Relaxed crystal structures

Na2La(CO3)(PO4) (P21/m), relaxed in r2SCAN:
{"group": "P2_1/m", "cell": {"a": 5.199, "b": 7.08, "c": 9.427, "beta": 88.92}, "sites": [["Na", "4f", 0.2612, 0.0081, 0.1928], ["La", "2e", 0.2098, 0.25, 0.5909], ["C", "2e", 0.2277, 0.25, 0.8998], ["P", "2e", 0.7252, 0.25, 0.3983], ["O", "2e", 0.0088, 0.25, 0.8358], ["O", "2e", 0.246, 0.25, 0.0322], ["O", "2e", 0.4491, 0.25, 0.3448], ["O", "2e", 0.4318, 0.25, 0.8157], ["O", "2e", 0.7025, 0.25, 0.5641], ["O", "4f", 0.1167, 0.5751, 0.645]]}

NaLaTiO4 (P4/nmm), relaxed in r2SCAN:
{"group": "P4/nmm", "origin": 2, "cell": {"a": 3.756, "c": 13.123}, "sites": [["Na", "2c", 0.25, 0.25, 0.0832], ["La", "2c", 0.25, 0.25, 0.3898], ["Ti", "2c", 0.25, 0.25, 0.777], ["O", "2c", 0.25, 0.25, 0.5709], ["O", "2c", 0.25, 0.25, 0.9094], ["O", "4f", 0.75, 0.25, 0.2593]]}

NaLa2TaO6 (P21/c), relaxed in r2SCAN:
{"group": "P2_1/c", "cell": {"a": 5.692, "b": 5.975, "c": 9.882, "beta": 124.32}, "sites": [["Na", "2a", 0, 0, 0], ["La", "4e", 0.2293, 0.0587, 0.7456], ["Ta", "2d", 0.5, 0, 0.5], ["O", "4e", 0.1634, 0.1753, 0.4489], ["O", "4e", 0.2615, 0.7226, 0.4304], ["O", "4e", 0.3884, 0.0521, 0.2718]]}

Na3LaO3 (Pm-3m), relaxed in r2SCAN:
{"group": "Pm-3m", "cell": {"a": 4.865}, "sites": [["Na", "3c", 0, 0.5, 0.5], ["La", "1a", 0, 0, 0], ["O", "3d", 0.5, 0, 0]]}

Na3LaO3 (P-31m), relaxed in r2SCAN:
{"group": "P-31m", "cell": {"a": 6.537, "c": 5.941}, "sites": [["La", "2c", "1/3", "2/3", 0], ["O", "6k", 0.371, 0, 0.2329], ["Na", "6k", 0.305, 0, 0.6463]]}
